Relaxed structures from a DFT study of an O vacancy near the interface of amorphous SiO2 on amorphous InGaZnO4 (model 2)

They can include metastable forms and reference structures, such as a clean host or a free molecule. Learned potentials proposed many of the starting structures, and made any amorphous part.

A periodic cell (Ga40In40O299Si70Zn40, charge +2), relaxed in HSE06:
489
Lattice="11 11 0 -11 11 0 0 0 26.7144" pbc="T T T"
In -2.617 5.66 0.031
O 3.537 9.034 0.149
O -7.427 9.078 0.135
In -0.006 9.062 0.091
O 6.978 12.427 0.133
In 0.001 20.087 0.081
Zn -2.037 12.137 0.207
Zn 9.045 12.199 0.177
O -4.106 12.431 0.282
O -3.774 3.907 0.54
Zn -0.268 14.516 0.541
O -3.782 14.936 0.522
Zn -0.167 3.521 0.635
O -4.25 6.836 0.707
O 6.694 6.868 0.726
O -4.153 9.413 0.894
O 6.836 9.449 0.887
Zn -5.183 10.994 0.867
Zn 5.901 11.117 0.914
O 9.738 10.598 0.976
Ga -8.456 10.528 1.097
Ga 2.586 10.511 1.09
O -1.252 10.605 1.051
Zn 2.66 7.541 1.248
Zn 2.695 18.582 1.21
O -1.219 7.931 1.392
O -1.204 18.931 1.376
O -1.443 2.447 1.75
O 3.951 6.198 1.704
O -1.543 13.407 1.698
Zn 2.364 13.616 1.664
O 3.983 17.251 1.677
O 1.465 9.203 1.827
O 4.267 11.018 1.789
O -6.784 11.051 1.815
Zn -8.482 13.514 1.829
O 1.479 20.175 1.808
O -1.896 5.349 2.046
O 0.965 15.085 1.964
O -1.942 16.441 2.002
O 1.137 4.016 2.081
O -9.372 11.863 2.137
O 1.707 11.883 2.119
In -2.497 9.284 2.323
In 8.502 9.287 2.264
Zn -0.314 11.823 2.306
Zn -0.242 17.562 2.256
Zn -0.476 0.779 2.431
Zn -0.276 6.619 2.371
In -5.242 6.612 2.534
In -2.951 14.63 2.482
In -3.074 3.422 2.581
In 5.717 6.623 2.57
O 1.512 17.819 2.925
O 1.522 6.846 2.957
O 3.465 14.346 3.007
O -7.304 14.286 3.101
In 2.866 5.213 3.212
In 2.902 16.294 3.199
O -3.555 7.622 3.412
O 7.434 7.648 3.446
O 6.615 13.038 3.389
Ga -6.474 10.246 3.479
Ga 4.583 10.279 3.472
O 8.916 10.86 3.531
O -4.224 5.057 3.618
Ga 1.64 8.628 3.646
O -4.211 16.017 3.605
Ga 1.624 19.566 3.632
O -7.477 8.725 3.712
O 3.538 8.787 3.722
O -2.128 10.789 3.685
In 0.106 3.616 3.831
Ga -2.489 5.973 3.778
O -4.684 10.233 3.767
O 6.374 10.202 3.782
In 0.159 14.729 3.824
Ga -2.502 17.09 3.775
Zn 4.815 13.419 4.005
O 0.206 12.729 4.091
O 0.141 1.643 4.247
Zn -9.193 11.719 4.191
Zn 1.98 11.901 4.221
O -1.819 15.037 4.308
O -1.819 4.077 4.367
O 4.474 6.298 4.395
O -0.965 6.78 4.407
Ga 7.351 11.694 4.449
O 4.467 17.268 4.407
O -0.895 17.671 4.395
O -7.318 11.489 4.548
O 3.901 11.643 4.51
Zn -6.469 13.295 4.536
O 0.944 10.1 4.627
O 0.845 20.953 4.605
Ga -3.546 11.146 5.002
Zn -0.775 11.294 5.006
O 1.52 4.711 5.09
Zn -4.255 8.467 5.061
Zn 6.877 8.712 5.131
O 1.571 15.71 5.091
Zn 10.049 11.074 5.167
Ga 5.757 16.127 5.304
Ga 3.704 7.748 5.439
Ga -5.282 16.19 5.354
Ga -7.3 7.701 5.462
O 1.766 7.853 5.53
O 1.787 18.787 5.547
O 4.579 14.672 5.575
O 8.627 12.357 5.662
O -5.049 12.259 5.804
O -2.322 12.335 5.816
O -6.52 14.833 5.754
O -5.998 9.003 5.983
O 5.014 9.036 5.983
In 0.196 6.435 6.102
O -4.394 6.694 6.128
O 6.622 6.742 6.144
O -3.006 9.583 6.064
O 8.349 9.562 6.08
Ga 2.8 14.681 6.131
In 0.244 17.392 6.138
O 2.327 12.882 6.197
Ga 2.675 3.78 6.267
O 6.187 11.967 6.258
In -1.975 14.349 6.338
In -1.949 3.256 6.392
O -3.934 4.215 6.384
O -8.564 12.941 6.362
O -3.942 15.239 6.368
Ga 1.047 9.555 6.459
In -6.682 11.032 6.537
In 4.329 11.069 6.527
Ga 1.091 20.5 6.469
O -10.96 11.019 6.904
O -0.077 11.122 6.92
O 3.914 6.725 7.018
O 3.947 17.69 7.041
O -1.456 5.327 7.074
O -1.46 16.353 7.069
Ga -3.266 5.781 7.309
O -8.316 9.896 7.29
O 2.631 9.981 7.278
Zn 7.876 11.417 7.312
Zn -4.753 13.647 7.264
Zn 6.191 13.697 7.286
Ga -3.276 16.816 7.33
Ga 0.932 1.528 7.409
O -0.091 3.053 7.367
O -0.237 8.432 7.354
Ga 0.944 12.588 7.396
O -0.149 14.061 7.375
O -0.134 19.346 7.441
Zn -5.454 7.727 7.53
Zn 5.519 7.76 7.508
Ga -2.094 8.894 7.517
Ga -1.961 19.845 7.586
Zn -2.059 11.716 7.691
O 2.814 15.146 7.893
O 2.667 4.251 8.027
O 0.987 6.224 8.138
O 8.074 13.306 8.135
O -2.902 13.418 8.175
O 1.043 17.11 8.179
O -2.849 7.419 8.289
O -2.805 18.407 8.346
Ga 2.915 6.1 8.409
Ga 2.949 16.984 8.386
O -6.488 11.578 8.549
Zn -0.014 4.564 8.596
O 4.41 11.641 8.587
Zn -0.058 15.544 8.644
O 8.365 10.133 8.776
O -2.461 10.187 8.765
Zn -7.675 13.606 8.876
Zn 3.357 13.558 8.893
O -5.611 14.097 8.942
O 5.416 14.085 9.006
O -3.82 5.269 9.055
O -5.59 8.733 9.085
O 5.399 8.78 9.057
O -9.305 12.485 9.09
O 1.668 12.513 9.07
O -3.806 16.252 9.061
Ga 0.591 7.888 9.198
In -7.461 9.715 9.188
In 3.517 9.741 9.174
Ga 0.643 18.839 9.237
O 2.524 7.773 9.529
O 2.55 18.742 9.555
Ga -2.372 2.723 9.817
O 4.201 5.848 9.792
Ga -2.317 6.215 9.798
O 4.173 16.784 9.815
Ga -2.314 17.214 9.832
Ga -2.402 13.773 9.899
Ga -5.365 15.676 9.899
Ga 5.653 15.667 9.925
O 0.508 9.614 10.045
Zn 9.808 10.589 10.031
O 0.483 20.592 10.034
O -1.491 4.423 10.11
O -1.051 12.505 10.073
O -1.019 1.524 10.158
O -0.752 7.17 10.207
Zn -1.198 10.518 10.207
O -1.502 15.429 10.171
O -0.705 18.108 10.229
In 6.997 8.975 10.322
In -5.69 12.383 10.36
In 5.294 12.366 10.411
Ga 0.709 1.992 10.531
In -4.122 8.889 10.479
Ga 0.672 12.989 10.515
O -7.241 13.694 10.838
O 1.06 3.789 10.896
O 3.721 13.662 10.86
O 1.038 14.789 10.88
O -7.558 10.571 11.053
O 3.475 10.582 11.06
O -3.659 13.165 11.123
O 7.377 13.166 11.097
O -3.158 7.09 11.202
Ga 3.716 7.083 11.167
Ga 3.683 18.077 11.155
O -3.149 18.157 11.183
O -4.965 10.677 11.306
O 6.089 10.664 11.302
O 8.703 9.752 11.521
O -2.389 9.705 11.58
Ga 2.753 3.896 11.697
In -9.466 10.109 11.741
Ga 2.737 14.899 11.688
O 5.92 15.746 11.748
O -5.058 15.774 11.719
In 1.571 10.108 11.756
Zn -0.421 4.659 11.911
O -5.699 7.898 11.889
O 5.304 7.895 11.887
Zn -0.403 15.684 11.95
O 0.921 1.102 12.114
O 0.865 12.089 12.091
O 3.017 5.669 12.251
In -1.379 7.929 12.271
O 2.707 8.261 12.274
O 2.997 16.669 12.254
In -1.367 18.967 12.255
O 2.7 19.258 12.286
In 7.624 11.412 12.447
In -3.491 11.389 12.53
Zn -4.101 14.418 12.691
Zn 6.918 14.382 12.674
O -0.218 6.311 12.792
In -4.32 6.38 12.816
In -6.673 9.671 12.783
In 4.383 9.658 12.758
O -0.231 17.337 12.83
In -4.32 17.431 12.784
Zn 1.459 7.047 13.18
Zn 1.452 18.058 13.203
O 0.292 9.05 13.287
O 0.301 20.072 13.292
O 2.618 3.408 13.461
O 6.193 12.822 13.487
O -4.842 12.884 13.528
O 2.585 14.412 13.451
O -0.668 3.464 13.612
O -2.936 4.715 13.564
O -0.664 14.459 13.619
O -2.924 15.733 13.563
O -2.849 7.55 13.849
O -8.559 10.474 13.8
O 2.414 10.486 13.789
O -2.05 11.676 13.849
O -2.847 18.587 13.833
In 0.946 2.12 13.894
O 8.969 11.678 13.868
In 0.945 13.097 13.888
O -5.377 10.513 14.137
O 5.583 10.474 14.182
In 3.462 5.078 14.292
In 3.442 16.07 14.292
O -5.744 6.212 14.418
O 5.274 6.214 14.414
Si 1.116 9.845 14.478
Si 1.13 20.854 14.486
Si -1.828 4.082 14.595
Si -1.83 15.082 14.595
Si -5.404 12.007 14.778
Si 5.616 11.982 14.759
O -10.836 11.064 14.999
O 0.142 11.054 14.985
O 2.167 6.506 15.073
Si -1.495 10.954 15.147
O 2.164 17.506 15.084
Si 9.524 10.956 15.164
O 4.17 12.543 15.233
O -2.031 9.459 15.338
O -6.866 12.506 15.256
Si -2.845 8.083 15.377
O 8.993 9.459 15.361
O -2.69 13.995 15.437
Si -2.837 19.09 15.372
O -2.675 2.999 15.45
O -6.981 8.234 15.614
O 4.024 8.225 15.619
O 1.628 2.46 15.736
Si -5.715 7.228 15.716
Si 5.295 7.226 15.716
O 1.432 8.908 15.743
O 1.645 13.429 15.727
O 1.43 19.908 15.748
O -1.146 5.012 15.753
O -4.414 8.139 15.799
O 6.596 8.137 15.806
O -1.144 15.989 15.771
O 6.605 12.128 16.043
Si 2.518 7.765 16.053
O -4.413 12.136 16.06
Si 3.165 13.397 16.143
Si 2.516 18.767 16.058
O 3.868 3.968 16.163
Si -7.853 13.401 16.152
O 3.858 14.98 16.168
O -2.162 7.208 16.525
O -1.83 11.749 16.499
O 9.185 11.754 16.514
Si -3.019 12.833 16.501
Si 7.988 12.83 16.505
O -2.159 18.193 16.506
O -5.925 6.213 16.956
O 5.079 6.204 16.952
Si -1.602 5.815 17.09
Si -1.604 16.81 17.095
Si 4.654 4.725 17.429
Si 4.65 15.733 17.433
O 2.54 7.507 17.628
O 2.545 18.51 17.632
O -7.844 12.933 17.68
O 3.178 12.937 17.675
O -5.068 14.874 17.824
O 5.928 14.884 17.829
O -2.747 5.031 17.911
O -2.749 16.034 17.928
O -3.027 13.393 18.009
O 7.959 13.392 18.014
O -0.442 6.161 18.159
O -0.449 17.168 18.166
O 0.745 0.769 18.433
O 0.768 11.775 18.421
Si -3.604 3.81 18.512
Si -3.603 14.803 18.513
O 3.655 4.801 18.664
O 3.66 15.819 18.675
Si -8.985 12.755 18.803
Si 2.041 12.754 18.801
Si 2.582 7.897 19.198
Si 2.575 18.912 19.199
O 1.399 3.173 19.264
O -1.112 9.771 19.258
O 1.428 14.168 19.28
O -1.13 20.767 19.281
O -8.013 9.448 19.45
O 2.997 9.43 19.462
Si -0.125 11.043 19.572
Si 10.858 11.039 19.589
Si -0.142 6.532 19.714
Si -0.142 17.541 19.719
O 1.142 7.499 19.782
O 1.132 18.522 19.777
O 3.663 7.021 19.997
O -8.107 12.067 19.98
O 2.917 12.054 19.971
O 3.65 18.042 20.01
O -3.654 3.857 20.116
O -3.67 14.821 20.116
Si 3.792 5.432 20.156
Si 3.808 16.455 20.165
O -1.071 1.118 20.381
O -1.299 7.422 20.431
O -1.056 12.124 20.36
O 0.111 5.129 20.501
Si -8.437 10.588 20.528
Si 2.575 10.581 20.528
O 0.138 16.138 20.498
O -1.3 18.418 20.451
Si -1.691 8.984 20.596
O -10.032 10.494 20.648
O 0.979 10.498 20.636
Si -1.7 19.979 20.623
Si 1.249 3.981 20.656
Si 1.275 14.991 20.663
O -5.767 16.201 20.768
O 5.262 16.258 20.761
O 2.635 4.739 21.029
O -3.281 9.044 20.957
O 7.712 9.041 20.991
O 2.662 15.744 21.042
Si -4.5 15.433 21.361
Si 6.503 15.451 21.364
O 0.986 2.855 21.784
O -1.163 9.966 21.835
Si -1.585 11.577 21.797
Si 9.411 11.575 21.824
O 0.996 13.882 21.805
O 9.831 9.963 21.861
O -3.203 11.525 21.916
O 7.793 11.522 21.95
O -7.788 10.445 21.972
O 3.212 10.451 21.979
O -3.606 16.495 22.15
O -3.613 5.469 22.219
Si -3.729 9.997 22.22
O -5.319 9.879 22.31
O 5.671 9.871 22.34
Si 7.261 9.996 22.25
O -5.058 14.26 22.314
O 5.891 14.251 22.25
O -0.945 12.506 22.947
O -0.938 1.504 22.968
Si -6.576 10.602 22.998
Si 4.414 10.604 23.018
Si 0.483 2.26 23.184
Si 0.466 13.267 23.186
O -1.364 4.945 23.41
O -2.118 7.373 23.375
O -6.14 12.11 23.352
O 4.868 12.108 23.369
O -1.363 15.977 23.36
Si -2.727 16.861 23.443
O -2.152 18.38 23.367
Si -2.708 5.858 23.493
Si -5.681 13.617 23.631
Si 5.313 13.629 23.598
O -3.139 9.686 23.709
O 7.842 9.687 23.746
O -9.591 12.217 24.031
O 1.39 12.223 24.033
O 0.522 3.484 24.225
O -7.018 14.375 24.2
O 3.963 14.372 24.165
O 0.93 6.024 24.285
O 0.458 14.473 24.251
O 0.947 17.007 24.281
Si -2.093 8.64 24.38
O -7.051 9.912 24.37
O 3.913 9.924 24.387
Si -2.118 19.626 24.393
Si -0.2 4.882 24.498
Si -0.222 15.902 24.47
O 6.453 13.807 24.748
O 3.217 7.359 24.8
O -4.558 13.722 24.812
O -3.492 16.569 24.807
O 3.224 18.363 24.808
O -3.445 5.606 24.878
O -0.688 9.195 24.876
O -0.702 20.149 24.876
Si 2.049 6.396 25.388
Si -6.963 8.656 25.363
Si 4.009 8.658 25.37
Si 2.063 17.386 25.388
O -5.388 8.292 25.465
O 5.591 8.316 25.458
Si 1.234 1.284 25.653
Si 3.453 3.543 25.712
Si 1.22 12.269 25.652
Si 3.471 14.536 25.687
O -2.792 8.123 25.783
O -2.828 19.071 25.791
O 2.743 4.976 25.902
O 2.772 15.972 25.898
O -0.806 15.93 26.01
O -0.74 4.886 26.051
O -0.178 1.856 26.19
O -0.202 12.81 26.215
O 2.379 13.388 26.237
O -9.454 10.819 26.262
O 1.554 10.818 26.269
O -8.597 13.368 26.255
Si -4.687 13.867 26.416
Si 6.354 13.878 26.363
Si -4.21 8.185 26.531
Si 6.747 8.218 26.543
O 1.306 7.168 26.597
O 1.316 18.152 26.598
O -6.268 14.215 26.703
O 4.753 14.172 26.657
In -2.672 16.752 26.663

A periodic cell (Ga40In40O299Si70Zn40, charge +1, net moment 1 μB), relaxed in HSE06:
489
Lattice="11 11 0 -11 11 0 0 0 26.7144" pbc="T T T"
In -2.627 5.651 0.038
In -2.672 16.66 0.032
O 3.53 9.036 0.143
O -7.441 9.057 0.124
In -0.012 9.059 0.101
O 6.973 12.404 0.13
In -0.014 20.043 0.07
Zn -2.014 12.16 0.217
Zn 9.041 12.164 0.182
O -4.079 12.377 0.155
O -3.769 3.888 0.539
O -3.75 14.865 0.483
Zn -0.183 3.499 0.633
Zn -0.283 14.526 0.576
O -4.264 6.823 0.708
O 6.715 6.846 0.736
O -4.167 9.4 0.91
O 6.82 9.418 0.914
Zn -5.164 11.015 0.86
Zn 5.904 11.089 0.921
O -1.255 10.595 1.049
O 9.737 10.561 0.977
Ga -8.456 10.515 1.079
Ga 2.582 10.511 1.09
Zn 2.675 18.568 1.208
Zn 2.664 7.546 1.255
O -1.223 7.918 1.396
O -1.216 18.876 1.359
O -1.453 2.419 1.747
O 3.966 6.224 1.721
O -1.471 13.413 1.727
Zn 2.377 13.604 1.676
O 3.966 17.244 1.679
Zn 2.5 2.523 1.819
O 1.461 9.198 1.826
O -6.778 11.031 1.79
O 4.265 11.013 1.791
O 1.468 20.172 1.796
O -1.906 5.337 2.05
O 1.009 15.095 1.976
O -1.954 16.312 2.049
O 1.113 4.018 2.07
O -9.372 11.858 2.116
O 1.707 11.876 2.124
In 8.506 9.24 2.275
In -2.501 9.281 2.322
Zn -0.318 11.824 2.31
Zn -0.291 17.529 2.307
Zn -0.469 0.754 2.42
Zn -0.278 6.602 2.368
In -5.26 6.603 2.54
In -3.072 3.413 2.585
In 5.736 6.64 2.592
In -3.135 14.353 2.599
O 1.491 17.823 2.922
O 1.515 6.843 2.966
O 3.507 14.347 2.985
O -7.334 14.298 3.093
In 2.878 5.229 3.223
In 2.863 16.274 3.186
O -3.563 7.614 3.413
O 6.621 13.025 3.388
O 7.467 7.644 3.453
Ga -6.47 10.251 3.465
Ga 4.575 10.281 3.478
O 8.924 10.836 3.529
O -4.232 5.051 3.622
Ga 1.629 8.628 3.649
Ga 1.617 19.568 3.619
O -7.486 8.737 3.708
O 3.52 8.801 3.736
O -2.122 10.779 3.689
O -4.251 16.087 3.683
In 0.111 3.614 3.832
Ga -2.501 5.973 3.777
O -4.682 10.215 3.772
O 6.365 10.194 3.793
In 0.085 14.715 3.774
Ga -2.515 16.981 3.776
Zn 4.826 13.42 4.009
O 0.216 12.728 4.116
O 0.156 1.639 4.24
Zn -9.168 11.728 4.164
Zn 1.977 11.899 4.227
O -1.819 4.066 4.367
O 4.436 6.313 4.424
O -0.97 6.762 4.41
Ga 7.36 11.675 4.434
Zn -6.324 13.323 4.432
O -1.843 15.042 4.365
O 4.45 17.265 4.403
O -0.92 17.657 4.395
O -7.291 11.534 4.506
O 3.895 11.651 4.511
O 0.935 10.096 4.634
O 0.857 20.963 4.597
Ga -3.551 11.176 4.977
Zn -0.777 11.295 5.014
O 1.523 4.692 5.101
Zn -4.264 8.49 5.056
Zn 6.88 8.687 5.128
O 1.547 15.684 5.074
Zn 10.063 11.091 5.155
Ga 5.739 16.133 5.304
Ga -5.28 16.208 5.359
Ga -7.308 7.709 5.451
O 1.748 7.85 5.54
Ga 3.688 7.757 5.454
O 1.776 18.787 5.545
O 4.569 14.67 5.582
O 8.622 12.353 5.651
O -6.495 14.812 5.732
O -5.044 12.258 5.813
O -2.319 12.331 5.829
O -6.019 9.02 5.979
O 5 9.046 5.99
In 0.202 6.417 6.098
O -4.4 6.702 6.127
O -3.007 9.593 6.071
O 8.323 9.571 6.099
Ga 2.779 14.673 6.12
In 0.24 17.37 6.114
Ga 2.708 3.744 6.244
O 6.606 6.763 6.181
O 2.331 12.868 6.226
O 6.175 11.972 6.265
In -1.961 3.251 6.386
O -3.943 4.22 6.385
O -8.549 12.907 6.392
In -1.983 14.35 6.362
O -3.947 15.259 6.41
Ga 1.037 9.55 6.465
In -6.726 11.085 6.512
In 4.315 11.075 6.528
Ga 1.084 20.495 6.459
O -10.971 11.013 6.902
O -0.086 11.109 6.937
O 3.898 6.745 7.041
O 3.943 17.697 7.034
O -1.462 5.322 7.079
O -1.461 16.364 7.111
Ga -3.276 5.783 7.308
O -8.328 9.91 7.282
O 2.621 9.976 7.286
Zn 7.861 11.407 7.296
Zn -4.771 13.66 7.259
Zn 6.178 13.699 7.279
Ga 0.925 1.516 7.414
O -0.103 3.039 7.366
O -0.241 8.424 7.371
Ga 0.93 12.58 7.408
O -0.16 14.054 7.405
Ga -3.283 16.828 7.35
O -0.14 19.348 7.443
Zn -5.464 7.751 7.511
Zn 5.505 7.777 7.517
Ga -2.097 8.888 7.511
Ga -1.962 19.849 7.588
Zn -2.109 11.692 7.684
O 2.81 15.144 7.885
O 2.682 4.233 8.004
O 0.984 6.21 8.147
O 8.069 13.301 8.13
O -2.916 13.404 8.189
O 1.047 17.117 8.173
O -2.851 7.416 8.293
Ga 2.908 6.077 8.41
Ga 2.949 16.979 8.372
O -2.808 18.423 8.373
O -6.503 11.595 8.544
Zn -0.035 4.559 8.579
O 4.401 11.638 8.593
Zn -0.073 15.562 8.636
O 8.363 10.14 8.784
O -2.479 10.165 8.784
Zn -7.683 13.59 8.87
Zn 3.349 13.555 8.885
O -5.608 14.098 8.954
O 5.412 14.083 9.006
O -3.822 5.265 9.058
O -5.589 8.736 9.081
O 5.39 8.778 9.078
O -9.323 12.48 9.101
O 1.663 12.506 9.082
O -3.809 16.264 9.087
Ga 0.589 7.88 9.202
In -7.457 9.722 9.169
In 3.508 9.739 9.176
Ga 0.644 18.838 9.227
O 2.519 7.767 9.545
O 2.554 18.752 9.551
Ga -2.38 2.725 9.809
O 4.18 5.829 9.806
Ga -2.32 6.214 9.797
O 4.165 16.78 9.81
Ga -2.309 17.217 9.841
Ga -2.403 13.773 9.903
Ga -5.369 15.677 9.908
Ga 5.647 15.665 9.923
Zn 9.817 10.594 10.024
O 0.482 20.59 10.034
O -1.494 4.423 10.111
O 0.507 9.608 10.056
O -1.056 12.505 10.098
O -1.03 1.529 10.179
O -0.752 7.163 10.215
Zn -1.19 10.523 10.202
O -1.505 15.429 10.185
O -0.693 18.101 10.237
In 7.017 8.984 10.302
In -4.094 8.909 10.442
In -5.693 12.385 10.356
In 5.286 12.361 10.408
Ga 0.7 1.998 10.54
Ga 0.669 12.995 10.521
O -7.252 13.686 10.839
O 1.058 3.79 10.911
O 3.719 13.663 10.858
O 1.037 14.79 10.895
O -7.552 10.572 11.043
O 3.477 10.583 11.065
O -3.659 13.169 11.133
O 7.369 13.173 11.094
Ga 3.682 18.084 11.14
O -3.157 7.102 11.197
Ga 3.701 7.086 11.165
O -3.143 18.167 11.192
O -4.957 10.68 11.299
O 6.096 10.662 11.303
O 8.715 9.757 11.522
O -2.38 9.713 11.584
Ga 2.756 3.899 11.698
In -9.46 10.111 11.733
Ga 2.739 14.903 11.686
O -5.071 15.776 11.733
O 5.914 15.751 11.749
In 1.572 10.111 11.762
Zn -0.423 4.668 11.908
O -5.7 7.899 11.88
O 5.292 7.884 11.893
Zn -0.407 15.689 11.951
O 0.922 1.101 12.119
O 0.867 12.091 12.097
O 2.997 16.676 12.25
O 3.004 5.674 12.258
In -1.379 7.934 12.269
O 2.703 8.266 12.286
In -1.361 18.971 12.256
O 2.701 19.262 12.281
In 7.639 11.423 12.43
In -3.484 11.396 12.522
Zn -4.103 14.421 12.694
Zn 6.913 14.386 12.673
O -0.224 6.314 12.803
In -4.327 6.394 12.803
In -6.662 9.673 12.765
In 4.392 9.655 12.75
O -0.233 17.338 12.842
In -4.323 17.438 12.781
Zn 1.456 7.049 13.185
Zn 1.455 18.058 13.189
O 0.288 9.054 13.297
O 0.304 20.076 13.289
O 2.63 3.409 13.464
O 6.201 12.819 13.487
O -4.841 12.884 13.532
O 2.596 14.416 13.452
O -0.667 3.465 13.614
O -2.937 4.717 13.563
O -0.663 14.457 13.624
O -2.924 15.733 13.566
O -8.553 10.474 13.796
O 2.408 10.497 13.796
O -2.846 18.588 13.837
In 0.952 2.126 13.893
O -2.853 7.555 13.85
O -2.058 11.671 13.862
O 8.971 11.686 13.866
In 0.952 13.101 13.886
O -5.379 10.512 14.137
O 5.572 10.471 14.189
In 3.468 5.084 14.289
In 3.449 16.078 14.284
O -5.741 6.22 14.419
O 5.28 6.216 14.421
Si 1.113 9.85 14.484
Si 1.136 20.857 14.48
Si -1.83 4.083 14.592
Si -1.829 15.081 14.596
Si -5.404 12.006 14.777
Si 5.618 11.981 14.756
O -10.831 11.067 14.996
O 0.139 11.055 14.998
O 2.172 6.508 15.08
O 2.166 17.508 15.076
Si -1.497 10.952 15.158
Si 9.53 10.961 15.158
O 4.176 12.551 15.232
O -6.865 12.507 15.256
Si -2.848 8.082 15.379
O -2.025 9.454 15.354
O 8.993 9.467 15.357
O -2.69 13.995 15.44
Si -2.831 19.094 15.372
O -2.679 3.004 15.453
O -6.982 8.237 15.622
O 4.031 8.227 15.625
O 1.631 2.466 15.738
Si -5.715 7.233 15.718
Si 5.302 7.228 15.721
O 1.437 8.911 15.747
O 1.647 13.434 15.726
O 1.431 19.912 15.745
O -1.145 5.011 15.752
O -4.416 8.148 15.803
O 6.605 8.136 15.816
O -1.144 15.988 15.772
O 6.609 12.123 16.041
Si 2.524 7.769 16.055
O -4.417 12.139 16.064
Si 3.168 13.403 16.139
Si 2.513 18.767 16.053
O 3.875 3.971 16.164
Si -7.848 13.405 16.151
O 3.86 14.986 16.166
O -2.177 7.197 16.527
O -1.838 11.748 16.51
O 9.192 11.76 16.509
Si -3.023 12.836 16.506
Si 7.989 12.829 16.502
O -2.14 18.203 16.505
O -5.923 6.217 16.958
O 5.089 6.205 16.957
Si -1.598 5.812 17.09
Si -1.603 16.812 17.092
Si 4.652 4.73 17.433
Si 4.656 15.734 17.43
O 2.546 7.514 17.631
O 2.534 18.496 17.626
O -7.837 12.937 17.68
O 3.179 12.94 17.671
O -5.078 14.876 17.849
O 5.94 14.888 17.812
O -2.729 5.021 17.925
O -2.762 16.045 17.914
O -3.031 13.403 18.012
O 7.959 13.385 18.014
O -0.434 6.168 18.152
O -0.45 17.155 18.169
O 0.754 0.769 18.423
O 0.768 11.776 18.419
Si -3.6 3.804 18.511
Si -3.604 14.814 18.519
O 3.643 4.819 18.659
O 3.674 15.807 18.677
Si -8.977 12.752 18.801
Si 2.041 12.758 18.795
Si 2.582 7.908 19.199
Si 2.575 18.9 19.191
O 1.41 3.169 19.269
O -1.106 9.767 19.255
O 1.425 14.173 19.271
O -1.127 20.764 19.265
O -8.013 9.437 19.434
O 3 9.441 19.461
Si -0.124 11.043 19.57
Si 10.863 11.035 19.575
Si -0.136 6.536 19.709
Si -0.142 17.532 19.721
O 1.139 7.514 19.779
O 1.136 18.508 19.779
O 3.654 7.032 20.007
O -8.101 12.055 19.974
O 2.918 12.063 19.967
O 3.656 18.034 19.999
O -3.665 3.848 20.114
O -3.648 14.846 20.123
Si 3.797 5.443 20.154
Si 3.81 16.448 20.166
O -1.064 1.119 20.364
O -1.299 7.418 20.427
O -1.062 12.12 20.354
O -1.3 18.418 20.444
O 0.128 5.134 20.493
Si -8.434 10.574 20.517
Si 2.578 10.591 20.529
O 0.132 16.131 20.503
Si -1.688 8.981 20.594
O -10.03 10.484 20.632
O 0.981 10.506 20.636
Si -1.698 19.98 20.61
Si 1.262 3.982 20.658
Si 1.271 14.985 20.662
O -5.747 16.229 20.736
O 5.258 16.252 20.777
O 2.651 4.736 21.032
O -3.277 9.041 20.954
O 7.713 9.042 20.97
O 2.657 15.743 21.038
Si -4.508 15.437 21.361
Si 6.501 15.439 21.369
O 0.989 2.861 21.786
O -1.159 9.964 21.83
O 9.832 9.967 21.842
Si -1.585 11.574 21.795
Si 9.409 11.577 21.805
O 0.999 13.866 21.793
O -3.202 11.518 21.913
O 7.791 11.524 21.916
O -7.787 10.418 21.959
O 3.214 10.463 21.978
O -3.61 5.454 22.22
Si -3.726 9.99 22.221
Si 7.263 9.998 22.231
O -3.637 16.469 22.208
O -5.317 9.868 22.305
O 5.672 9.867 22.317
O -5.121 14.244 22.253
O 5.894 14.233 22.25
O -0.945 1.509 22.949
O -0.943 12.502 22.941
Si -6.579 10.585 22.99
Si 4.422 10.592 23.017
Si 0.477 2.257 23.182
Si 0.47 13.262 23.183
O -6.157 12.097 23.331
O -1.36 4.947 23.41
O -2.131 7.367 23.377
O 4.883 12.09 23.382
O -1.373 15.984 23.381
O -2.182 18.387 23.364
Si -2.71 5.85 23.497
Si -2.739 16.864 23.485
Si -5.707 13.611 23.594
Si 5.32 13.615 23.604
O -3.134 9.682 23.708
O 7.85 9.706 23.723
O -9.602 12.207 24.021
O 1.396 12.22 24.028
O 0.511 3.473 24.229
O -7.045 14.36 24.173
O 3.969 14.359 24.162
O 0.462 14.476 24.232
O 0.936 6.007 24.298
O 0.952 16.999 24.267
Si -2.099 8.63 24.389
O -7.053 9.897 24.36
O 3.923 9.895 24.375
Si -2.126 19.635 24.39
Si -0.203 4.875 24.506
Si -0.22 15.9 24.479
O -4.563 13.743 24.743
O 6.463 13.797 24.749
O 3.217 7.343 24.807
O 3.236 18.347 24.787
O -3.447 5.594 24.88
O -0.686 9.171 24.878
O -3.475 16.595 24.865
O -0.697 20.145 24.855
Si 2.056 6.377 25.403
Si -6.965 8.642 25.358
Si 4.013 8.641 25.374
Si 2.07 17.378 25.371
O -5.388 8.289 25.464
O 5.59 8.291 25.474
Si 1.227 1.269 25.647
Si 1.219 12.269 25.65
Si 3.458 3.52 25.699
Si 3.474 14.527 25.685
O -2.801 8.119 25.79
O -2.828 19.121 25.792
O 2.759 4.958 25.908
O 2.78 15.966 25.885
O -0.783 15.925 26.02
O -0.751 4.875 26.054
O -0.188 1.836 26.184
O -9.454 10.805 26.245
O -0.2 12.818 26.196
O -8.606 13.358 26.244
O 2.385 13.38 26.233
O 1.552 10.817 26.268
Si -4.663 13.84 26.357
Si 6.357 13.86 26.365
Si -4.219 8.18 26.542
O 1.31 7.148 26.61
Si 6.757 8.195 26.552
O 1.322 18.152 26.572
O -6.252 14.167 26.66
O 4.758 14.162 26.651
